Relaxed point defects in HfPb2O6 (Pbcn)

Each is one defect in a periodic cell, named by the atoms that it adds and removes. Nearby atoms may have rearranged, and its site needn't be the most stable one. Unless it was free, the lattice is the bulk crystal's, which may come from another functional.

One O vacancy (Hf16O95Pb32), relaxed in r2SCAN:
143
Lattice="0 11.798 0 0 -5.899 -10.7838 -14.9426 -11.798 0" pbc="T T T"
O -11.162 -12.315 -10.455
O -11.26 -9.359 -10.443
O -6.434 -9.44 -10.359
O -1.058 -6.518 -10.393
O -11.156 -6.394 -10.379
O -6.41 -3.556 -10.386
O -11.257 -3.492 -10.445
O -1.068 -0.617 -10.38
O -6.16 -6.562 -10.276
O -1.348 -3.621 -10.294
O -6.141 -0.648 -10.294
O -1.348 2.277 -10.279
Pb -9.867 -4.805 -9.56
Pb -9.937 -10.735 -9.468
Pb -12.519 -7.803 -9.482
Hf -14.931 -16.673 -9.432
Pb -12.478 -13.676 -9.447
Hf -7.491 -7.843 -9.425
Pb -5.01 -4.843 -9.407
Hf -7.471 -1.921 -9.446
Pb -2.469 -1.902 -9.412
Hf -0.016 0.991 -9.418
Pb -4.989 1.073 -9.42
Pb -2.466 4.015 -9.414
O -13.651 -15.341 -8.671
O -13.617 -9.501 -8.581
O -8.904 -6.531 -8.551
O -8.78 -0.626 -8.586
O -13.868 -12.38 -8.468
O -8.549 -3.554 -8.489
O -8.577 -9.419 -8.44
O -13.818 -6.457 -8.445
O -3.792 -6.424 -8.425
O -3.708 -3.473 -8.417
O -3.786 -0.53 -8.437
O -3.707 2.438 -8.416
O -11.189 -2.383 -7.804
O -11.15 -11.21 -7.748
O -11.318 -8.198 -7.724
O -6.438 -8.225 -7.682
O -6.419 -2.35 -7.705
O -1.071 0.59 -7.688
O -1.08 6.497 -7.71
O -6.164 -5.244 -7.592
O -1.343 -2.295 -7.591
O -6.128 0.658 -7.603
O -1.339 3.612 -7.595
Pb -12.489 -9.897 -6.753
Pb -12.332 -4.212 -6.844
Pb -9.955 -1.041 -6.758
Hf -14.897 -12.86 -6.737
Pb -9.884 -7.071 -6.683
Pb -5 -6.965 -6.718
Pb -2.473 -4.017 -6.724
Hf -7.477 -3.943 -6.736
Pb -4.992 -1.073 -6.733
Hf -7.452 1.916 -6.737
Pb -2.46 1.883 -6.728
Hf -0.013 4.917 -6.717
O -8.9 -5.221 -5.969
O -13.639 -8.209 -5.876
O -13.566 -2.353 -5.936
O -8.793 0.652 -5.877
O -13.867 -11.215 -5.791
O -8.534 -2.338 -5.787
O -8.512 -8.292 -5.738
O -3.796 -5.376 -5.735
O -13.949 -5.336 -5.742
O -3.711 -2.445 -5.727
O -3.769 0.504 -5.74
O -3.707 3.453 -5.73
O -11.214 -9.326 -5.085
O -11.207 -6.387 -5.129
O -11.175 -0.494 -5.051
O -6.427 -3.581 -4.993
O -11.203 -3.438 -5.017
O -1.049 -0.64 -5.008
O -6.39 2.329 -4.995
O -1.117 5.27 -4.991
O -6.155 -6.56 -4.9
O -1.355 -3.62 -4.896
O -6.134 -0.677 -4.909
O -1.348 2.257 -4.89
Hf -14.941 -10.822 -4.061
Pb -12.487 -7.782 -4.072
Pb -9.949 -4.817 -4.058
Pb -12.488 -1.927 -4.109
Pb -9.952 1.062 -4.059
Hf -7.441 -7.86 -4.013
Pb -5 -4.844 -4.022
Hf -7.481 -1.944 -4.046
Pb -2.473 -1.898 -4.035
Pb -4.982 1.036 -4.039
Pb -2.482 3.983 -4.019
Hf -0.01 6.895 -4.05
O -13.596 -9.531 -3.221
O -8.825 -6.567 -3.237
O -13.626 -3.626 -3.177
O -8.818 -0.673 -3.192
O -13.866 -12.421 -3.097
O -13.885 -6.515 -3.083
O -8.533 -3.552 -3.074
O -8.532 2.335 -3.079
O -3.703 -3.473 -3.028
O -3.773 -0.532 -3.032
O -3.704 2.416 -3.026
O -3.796 5.363 -3.039
O -11.243 -8.329 -2.384
O -11.177 -5.39 -2.371
O -11.282 -2.419 -2.343
O -6.408 -2.329 -2.295
O -11.148 0.543 -2.327
O -1.069 0.606 -2.313
O -6.395 3.565 -2.283
O -1.09 6.492 -2.297
O -6.142 -5.23 -2.191
O -6.125 0.663 -2.208
O -1.343 3.604 -2.189
O -1.344 9.516 -2.202
Pb -12.496 -9.895 -1.379
Pb -9.949 -6.957 -1.379
Pb -12.484 -4.02 -1.37
Pb -9.966 -1.075 -1.375
Hf -7.441 1.95 -1.358
Hf -0.007 10.806 -1.362
Hf -7.467 -3.937 -1.346
Pb -4.999 -1.057 -1.322
Pb -2.474 1.885 -1.328
Pb -4.982 4.856 -1.319
Hf -0.013 4.902 -1.346
Pb -2.464 7.801 -1.33
O -13.578 -8.159 -0.532
O -8.808 -5.232 -0.513
O -13.622 -2.288 -0.505
O -8.766 0.63 -0.528
O -13.885 -5.288 -0.383
O -8.564 -2.339 -0.372
O -13.875 0.604 -0.397
O -8.555 3.544 -0.387
O -3.706 -2.429 -0.325
O -3.787 0.521 -0.33
O -3.701 3.472 -0.33
O -3.779 6.437 -0.336
